Relaxed structures: amorphous Ge25Ga14S49.4Se11.6

A learned potential made each cell by melting and quenching, and set its density. DFT then relaxed only the atoms.

A cell of the glass (Ga12Ge20S40Se9), relaxed in r2SCAN-D3:
81
Lattice="12.7299 0 0 0 12.7299 0 0 0 12.7299" pbc="T T T"
Se 10.879 4.53 0.301
S 8.24 7.139 0.266
S 0.096 10.805 0.258
S 12.521 7.035 0.394
S 9.246 10.882 0.514
S 2.452 3.58 0.622
Ga 1.418 1.519 0.837
S 2.712 12.454 0.794
Ge 10.904 2.332 0.901
Ge 6.39 5.861 0.876
Ge 0.903 8.895 0.94
Ga 7.714 9.267 1.058
Ge 4.524 9.058 1.336
Ga 9.341 5.689 1.797
S 5.862 0.376 1.936
S 7.523 4.384 2.074
S 12.347 1.509 2.27
Se 5.134 7.073 2.486
Ge 12.633 6.667 2.64
Ge 3.856 12.394 2.633
Ge 9.339 11.273 2.769
S 1.164 8.472 3.092
S 3.928 10.194 3.156
S 0.896 4.839 3.368
Se 7.683 9.73 3.37
S 9.026 0.713 3.467
Se 10.464 6.924 3.461
S 11.377 10.943 3.507
Ge 6.829 0.985 3.81
Se 2.659 0.83 4.276
Se 6.016 3.004 4.701
S 5.972 12.301 5.411
Ga 0.417 4.686 5.558
Ga 11.034 11.467 5.649
Ga 4.496 1.438 5.653
S 3.075 7.411 5.784
S 10.908 3.835 5.948
Se 8.799 7.058 6.105
S 8.882 10.925 6.275
S 2.282 3.716 6.396
S 12.09 0.538 6.501
S 12.646 6.671 6.599
Se 6.208 9.034 6.556
S 11.8 9.681 6.922
S 3.091 10.889 6.859
S 8.432 1.834 6.986
Ga 10.59 5.817 7.145
Ge 3.939 8.89 7.126
Ga 7.497 12.53 7.138
Ge 10.603 1.97 7.276
S 5.539 5.192 7.333
Ge 6.791 6.966 7.547
Ge 9.628 9.113 7.487
Ge 3.238 5.893 7.597
S 4.118 1.475 7.946
Ge 1.885 2.361 8.352
Ga 4.139 11.924 8.586
Ge 0.13 10.996 8.729
Ge 0.538 6.537 9.027
S 6.456 12.064 9.093
S 4.064 8.087 9.232
S 11.103 2.71 9.275
Se 10.711 6.247 9.504
Ge 6.233 1.816 9.615
S 7.339 7.114 9.662
S 2.832 3.934 9.941
Ge 9.23 8.326 9.898
S 0.502 8.821 9.864
S 10.837 11.547 10.022
Ga 2.677 9.39 10.415
S 2.969 11.582 10.441
Ga 11.228 0.952 10.723
S 0.622 1.525 11.397
Ge 0.958 4.006 11.415
S 5.121 1.378 11.516
S 5.383 5.294 11.749
Ga 4.174 3.358 11.814
Ge 11.038 9.821 11.898
S 9.626 1.177 12.351
S 2.852 8.402 12.603
S 5.897 9.846 12.581

A cell of the glass (Ga10Ge20S39Se9), relaxed in r2SCAN-D3:
78
Lattice="12.5827 0 0 0 12.5827 0 0 0 12.5827" pbc="T T T"
S 8.215 5.367 0.096
Ga 1.561 11.811 0.691
S 11.723 11.876 0.814
Se 5.046 3.059 0.938
Ge 3.486 4.87 1.064
Ge 6.535 4.817 1.505
S 5.01 6.443 1.573
S 8.668 11.149 1.639
S 9.418 2.376 1.806
Se 1.505 4.952 2.314
Ge 10.646 10.883 2.541
S 10.737 5.801 2.683
Se 5.205 9.986 2.666
S 1.813 11.247 3.022
Ge 9.446 4.101 3.261
Ge 7.486 10.258 3.308
S 7.769 8.114 3.436
S 11.518 9.133 3.481
S 7.315 4.663 3.598
S 4.697 0.986 3.842
Ga 9.903 7.541 3.83
Ge 3.914 11.562 3.832
S 2.754 7.906 3.94
S 10.855 0.048 4.028
S 1.04 2.161 4.258
Ga 2.256 5.745 4.437
Ga 0.58 0.054 4.645
S 4.11 4.362 4.9
S 7.458 11.808 4.936
Ga 3.139 2.226 4.998
S 10.157 3.252 5.181
Ge 3.736 8.299 5.836
Ge 9.488 11.983 5.791
S 4.153 10.618 5.985
S 9.445 6.989 6.075
S 5.781 7.54 6.092
S 0.91 5.82 6.324
S 0.574 11.306 6.412
Ga 9.289 4.801 6.545
Ga 5.292 5.415 6.65
S 9.892 10.183 7.026
S 3.082 1.498 7.171
S 7.155 4.236 7.244
Ga 2.548 11.89 7.158
Se 9.63 1.047 7.476
Ge 2.339 7.044 7.462
Ge 5.476 1.739 7.778
Ge 10.367 7.331 8.299
S 6.253 12.126 8.357
S 3.883 5.688 8.497
S 10.162 4.896 8.7
Ge 10.082 11.649 8.712
S 1.126 8.235 8.953
S 8.132 7.825 9.077
S 1.075 3.051 9.505
S 2.733 11.739 9.467
Ge 7.868 4.633 9.708
Se 12.216 11.517 9.668
S 4.696 9.067 9.786
Ga 3.216 3.806 9.909
Ge 5.013 11.394 9.942
S 5.008 2.525 9.958
Ge 2.501 9.537 10.093
Ge 0.24 5.103 10.447
S 8.69 2.446 10.686
Se 8.787 11.302 10.728
Ge 8.63 8.816 10.942
Ge 0.033 1.758 11.322
S 2.636 5.34 11.569
Ga 11.111 10.589 11.554
S 10.693 8.407 11.73
Se 5.271 11.751 12.194
Se 1.667 9.554 12.3
Ge 9.44 3.486 12.447
Ge 5.003 9.218 12.411
S 2.013 1.227 12.479
Se 11.8 4.06 12.498
S 7.186 8.464 12.522

A cell of the glass (Ga12Ge20S40Se10), relaxed in r2SCAN-D3:
82
Lattice="12.7909 0 0 0 12.7909 0 0 0 12.7909" pbc="T T T"
Ga 12.085 8.645 0.142
Se 7.084 11.368 0.35
S 4.45 3.072 0.376
Ge 4.864 10.562 0.44
Ge 10.968 0.171 0.513
S 7.782 1.97 0.648
S 10.851 6.76 0.551
S 0.726 12.787 0.706
S 0.618 3.541 1.135
S 10.743 10.314 1.081
Ga 11.289 4.411 1.157
S 1.385 8.751 1.166
S 5.075 8.583 1.394
Ge 5.583 4.835 1.522
Ge 5.734 1.328 1.58
S 3.246 5.613 2.123
Ga 1.433 10.964 2.052
Ge 0.283 1.696 2.243
S 3.669 11.529 2.333
S 8.066 7.99 2.648
S 11.014 1.215 2.686
Ge 10.01 6.963 2.654
Ge 1.852 7.231 2.933
S 9.948 4.777 2.96
S 5.306 3.126 3.287
Ga 4.246 9.463 3.262
Ge 11.187 10.236 3.28
Ga 2.244 4.332 3.732
S 0.48 5.781 3.849
S 1.849 2.003 3.898
S 11.377 8.14 4.012
S 0.268 11.173 3.963
Se 9.324 11.39 4.304
S 2.655 8.495 4.495
Ga 8.036 9.289 4.486
S 5.777 9.49 4.959
S 6.42 0.144 5.083
S 6.695 5.771 5.158
Se 9.304 2.54 5.366
Ge 5.412 4.038 5.356
S 3.238 4.42 5.815
S 3.134 11.881 5.975
Ge 5.279 11.364 6.173
Ge 1.457 2.212 6.333
Ga 7.666 1.297 6.555
Se 12.642 4.027 6.594
S 8.712 8.805 6.62
Ge 10.077 10.865 6.81
Se 12.291 0.469 6.895
Ge 10.955 2.44 6.959
Ge 7.626 5.385 7.335
Se 6.209 3.096 7.443
Ge 3.432 0.833 7.53
S 8.504 12.422 7.932
S 5.545 10.737 8.242
Se 5.811 6.96 8.293
Ga 7.078 9.039 8.283
Se 1.89 6.812 8.654
S 9.818 2.668 8.986
Ga 0.08 0.644 9.339
S 2.172 12.471 9.259
S 3.618 3.716 9.641
S 11.006 5.772 9.672
Ga 9.402 0.463 9.914
S 0.525 2.732 10.036
Se 8.636 9.09 10.084
Ge 0.12 6.854 10.206
S 5.664 0.975 10.447
Ge 11.375 3.685 10.384
S 11.322 12.19 10.379
Ge 2.891 5.614 10.461
Ga 6.281 6.546 10.641
S 12.398 8.943 10.748
Se 7.35 4.446 10.845
Ga 5.357 3.227 11.021
Ge 3.314 0.258 11.352
S 3.62 10.719 11.464
Ge 7.523 0.532 11.738
S 7.334 8.259 11.665
S 1.061 5.675 11.821
S 4.299 6.639 11.764
S 10.374 3.138 12.274

A cell of the glass (Ga12Ge20S40Se9), relaxed in r2SCAN-D3:
81
Lattice="12.7299 0 0 0 12.7299 0 0 0 12.7299" pbc="T T T"
S 2.21 10.629 0.427
S 10.523 4.466 0.503
Ge 8.446 5.104 0.671
Ge 5.366 2.439 0.974
S 0.537 1.15 1.317
Se 9.497 1.668 1.551
S 0.935 5.227 1.644
Ge 9.113 8.859 1.559
Ge 1.324 9.099 2.07
Ga 11.551 5.342 2.338
Se 3.436 7.79 2.47
S 6.973 11.836 2.684
S 10.673 7.466 2.854
Se 7.718 4.942 3.008
Ga 1.513 0.456 3.119
Ge 8.807 0.165 3.22
Ge 2.301 5.858 3.238
S 7.457 8.371 3.316
Ge 9.345 3.113 3.42
S 3.883 0.753 3.642
S 3.944 4.296 3.621
S 10.499 11.452 3.567
S 1.365 11.066 3.927
S 11.085 4.14 4.215
Ga 8.98 6.919 4.276
Ga 7.003 10.384 4.397
S 1.041 2.167 4.748
S 8.535 1.658 4.889
Ge 3.315 2.557 4.943
S 4.776 10.138 5.096
Ga 3.182 11.777 5.137
S 1.276 6.079 5.176
Ge 10.301 10.982 5.733
S 5.303 7.182 5.955
S 11.636 9.255 6.023
S 8.175 10.681 6.32
Ga 3.051 6.632 6.414
S 6.773 4.015 6.495
S 9.081 6.513 6.466
Ga 0.618 0.946 6.749
Se 5.923 0.432 7.033
Ge 5.028 2.647 7.074
S 2.5 12.536 7.122
S 2.553 8.779 7.16
Ge 4.99 9.26 7.344
Se 11.153 12.636 7.271
Ga 10.536 7.938 7.464
Ge 5.877 5.735 7.584
S 0.392 2.825 8.016
Ge 9.864 2.151 8.056
Se 3.634 4.974 8.102
Se 12.636 6.61 8.319
Ge 7.443 1.122 8.781
Ge 1.44 8.364 9.098
S 5.715 2.712 9.4
S 6.512 6.911 9.35
S 9.63 8.886 9.412
S 0.366 10.2 9.485
S 9.787 5.12 9.845
S 3.883 11.288 9.824
Ge 12.547 2.289 10.087
S 10.435 1.724 10.28
Ga 8.625 6.982 10.262
S 7.611 12.208 10.36
Ge 11.802 5.793 10.489
S 1.066 0.505 10.679
Ge 3.457 1.526 10.731
S 2.802 7.649 10.66
Ga 11.487 9.38 10.853
Ge 5.213 4.599 11.053
Ge 5.653 11.559 11.137
S 0.448 4.173 11.174
Ga 3.471 9.675 11.447
S 11.908 7.433 11.955
Se 7.286 3.463 12.112
S 5.645 9.66 12.24
S 4.679 0.423 12.475
S 3.633 3.416 12.451
Se 11.032 11.027 12.498
S 7.981 7.141 12.593
Ga 0.426 12.109 12.652

A cell of the glass (Ga10Ge20S39Se9), relaxed in r2SCAN-D3:
78
Lattice="12.5827 0 0 0 12.5827 0 0 0 12.5827" pbc="T T T"
Ge 10.361 10.122 0.216
S 6.378 10.457 0.191
S 8.084 1.053 0.331
Se 0.019 10.687 0.403
Se 10.539 4.41 0.533
S 4.689 2.12 0.612
Ge 4.776 7.575 0.701
Ga 0.892 8.515 0.82
Ge 10.609 6.784 1.438
Ge 7.715 11.739 1.436
S 4.114 5.565 1.483
Ge 7.054 8.405 1.542
Ge 8.248 4.626 1.581
S 1.445 3.336 1.73
Ge 6.554 1.732 1.803
S 3.061 8.737 1.783
S 11.195 1.219 2.328
S 9.38 10.55 2.252
Ge 11.871 3.317 2.365
S 12.493 7.23 2.403
S 2.635 12.386 2.74
Se 8.812 6.431 2.988
S 7.389 3.332 3.098
S 6.398 12.513 3.065
Ge 2.358 1.916 3.253
S 5.768 8.82 3.643
Ge 3.61 7.526 3.816
S 4.187 2.866 4.036
S 11.303 4.46 4.124
Ge 11.684 0.77 4.472
S 12.388 11.333 4.809
Ga 2.076 11.539 4.784
S 0.959 2.078 5.034
Ge 0.823 4.565 5.106
Se 2.222 9.104 5.229
S 5.95 5.838 5.355
Ge 6.613 7.945 5.636
S 10.064 1.466 5.682
S 8.776 8.378 5.861
Ga 4.317 1.972 6.115
S 9.066 4.66 6.45
S 3.258 12.5 6.567
S 6.467 2.161 6.843
Ga 6.894 4.518 6.983
S 5.632 9.307 7.052
Ga 3.536 8.618 7.228
Se 12.57 4.463 7.503
S 3.061 3.198 7.555
S 8.372 11.661 7.581
Ga 10.255 0.347 7.663
Se 11.419 9.454 7.699
Ge 1.545 1.247 7.804
Ge 9.023 9.585 7.787
S 2.987 6.552 7.877
Ge 10.286 4.087 8.169
Se 12.045 11.58 8.523
Ge 12.256 6.669 8.856
S 2.58 9.997 8.857
S 6.577 5.183 9.097
Ge 6.564 1.831 9.331
Se 10.229 2.089 9.371
Ga 4.526 5.963 9.371
Ga 4.159 2.474 9.5
Se 7.908 8.558 9.594
S 5.891 12.03 9.573
S 10.31 5.78 9.655
S 2.453 0.981 10.081
Ga 3.729 11.711 10.116
Ga 7.474 10.631 10.667
S 3.571 4.372 10.847
Ge 2.77 8.912 10.8
S 4.77 7.814 10.893
S 9.562 11.434 11.211
S 1.258 7.444 11.413
S 3.151 10.685 12.036
S 7.187 4.762 12.183
S 9.976 7.938 12.239
Ge 5.009 4.22 12.578

A cell of the glass (Ga12Ge20S40Se9), relaxed in r2SCAN-D3:
81
Lattice="12.7299 0 0 0 12.7299 0 0 0 12.7299" pbc="T T T"
S 12.213 11.259 0.201
S 4.349 4.72 0.251
Ga 4.858 6.914 0.315
S 2.893 8.341 0.336
Ge 11.587 0.678 0.425
S 8.537 9.607 0.37
S 0.83 5.128 0.632
Ge 0.99 7.303 0.601
Se 4.752 1.278 0.672
S 9.907 6.191 0.919
Ge 3.731 12.004 0.974
Ge 9.42 3.154 1.475
S 5.296 10.44 1.587
Ge 2.74 4.657 1.72
Ga 8.296 7.852 1.712
S 6.168 7.179 2.146
S 12.666 8.381 2.202
S 2.287 11.483 2.528
S 2.157 2.74 2.65
Ge 3.328 9.405 2.672
Ge 9.473 0.657 2.8
Ge 11.146 6.833 2.755
S 3.02 6.264 3.326
Se 8.366 4.246 3.392
S 10.161 11.317 3.497
S 12.001 5.133 3.846
Se 9.434 7.94 3.811
S 5.399 3.718 4.195
Se 11.101 1.853 4.302
Se 7.436 0.908 4.356
Ge 5.425 6.033 4.37
Ge 3.37 2.949 4.521
Ga 1.226 5.777 4.692
S 3.455 0.838 5.169
Ga 11.227 12.313 5.209
Ge 8.946 2.845 5.317
S 7.464 9.853 5.486
S 0.462 11.51 5.781
S 1.776 3.916 5.919
S 0.933 7.688 6.027
S 3.844 9.822 6.147
Ga 7.965 12.125 6.066
S 8.001 6.344 6.716
Ge 8.415 8.504 7.107
Se 4.421 6.357 7.221
Ge 2.934 8.138 7.204
S 10.623 9.058 7.237
Ga 5.82 10.172 7.198
S 9.857 12.547 7.202
Ge 4.087 1.001 7.287
S 11.223 5.219 7.435
Ge 11.949 7.286 7.666
Ga 0.685 12.62 7.69
Ga 3.004 4.513 7.816
Se 6.161 12.517 7.779
Se 12.538 2.108 7.851
S 4.624 2.971 8.124
Ge 9.183 5.448 8.401
S 2.803 12.474 8.522
S 8.355 3.466 8.783
S 7.151 9.22 8.756
S 2.344 8.762 9.251
S 12.537 11.292 9.412
Ge 0.871 7.132 9.537
Ge 10.103 11.522 9.481
Se 1.695 4.96 9.783
Ga 12.086 2.096 10.107
S 9.178 6.942 10.052
S 10.171 0.934 10.814
Ga 9.04 3.066 10.909
Ge 4.778 0.439 11.006
S 6.586 11.607 11.097
S 11.15 3.986 11.24
S 5.724 8.024 11.33
Ga 0.878 11.99 11.349
S 12.455 7.791 11.419
Ga 10.709 6.184 11.477
S 3.126 11.372 11.587
S 0.822 1.527 11.751
Ge 6.469 9.846 12.372
S 7.725 3.35 12.64
